Relaxed crystal structures

Cs2LiFeF6 (P4/mmm), relaxed in r2SCAN+U:
{"group": "P4/mmm", "cell": {"a": 6.383, "c": 4.024}, "sites": [["Cs", "2e", 0, 0.5, 0.5], ["Li", "1c", 0.5, 0.5, 0], ["Fe", "1a", 0, 0, 0], ["F", "4j", 0.2133, 0.2133, 0], ["F", "1b", 0, 0, 0.5], ["F", "1d", 0.5, 0.5, 0.5]]}

CsLi2FeF6 (I4mm), relaxed in r2SCAN+U:
{"group": "I4mm", "cell": {"a": 3.898, "c": 19.438}, "sites": [["Cs", "2a", 0, 0, 0.629], ["Li", "2a", 0, 0, 0.2701], ["Li", "2a", 0, 0, 0.7907], ["Fe", "2a", 0, 0, -0.0209], ["F", "4b", 0, 0.5, -0.0136], ["F", "4b", 0, 0.5, 0.2599], ["F", "2a", 0, 0, 0.0793], ["F", "2a", 0, 0, 0.8842]]}

CsNa2FeF6 (C2/m), relaxed in r2SCAN+U:
{"group": "C2/m", "cell": {"a": 17.035, "b": 3.311, "c": 9.481, "beta": 134.54}, "sites": [["Cs", "2c", 0, 0, 0.5], ["Na", "4i", 0.6916, 0, 0.0445], ["Fe", "2a", 0, 0, 0], ["F", "4i", 0.5967, 0, 0.1559], ["F", "4i", -0.0525, 0, 0.1183], ["F", "4i", 0.3114, 0, 0.1965]]}

CsLi2FeF6 (Immm), relaxed in r2SCAN+U:
{"group": "Immm", "cell": {"a": 7.822, "b": 5.832, "c": 6.362}, "sites": [["Cs", "2b", 0, 0.5, 0.5], ["Li", "4f", 0.6956, 0.5, 0], ["Fe", "2a", 0, 0, 0], ["F", "8n", 0.1737, 0.2388, 0], ["F", "4i", 0, 0, 0.3062]]}

CsLi2FeF6 (Immm), relaxed in r2SCAN:
{"group": "Immm", "cell": {"a": 7.817, "b": 5.83, "c": 6.356}, "sites": [["Cs", "2b", 0, 0.5, 0.5], ["Li", "4f", 0.6957, 0.5, 0], ["Fe", "2a", 0, 0, 0], ["F", "8n", 0.1735, 0.2386, 0], ["F", "4i", 0, 0, 0.3061]]}

CsLi2FeF6 (Imm2), relaxed in r2SCAN+U:
{"group": "Imm2", "cell": {"a": 7.659, "b": 5.878, "c": 6.476}, "sites": [["Cs", "2b", 0, 0.5, 0.58], ["Li", "4c", 0.1914, 0, 0.4721], ["Fe", "2a", 0, 0, -0.0291], ["F", "8e", 0.1771, 0.2368, -0.0402], ["F", "2a", 0, 0, 0.2711], ["F", "2a", 0, 0, 0.6648]]}
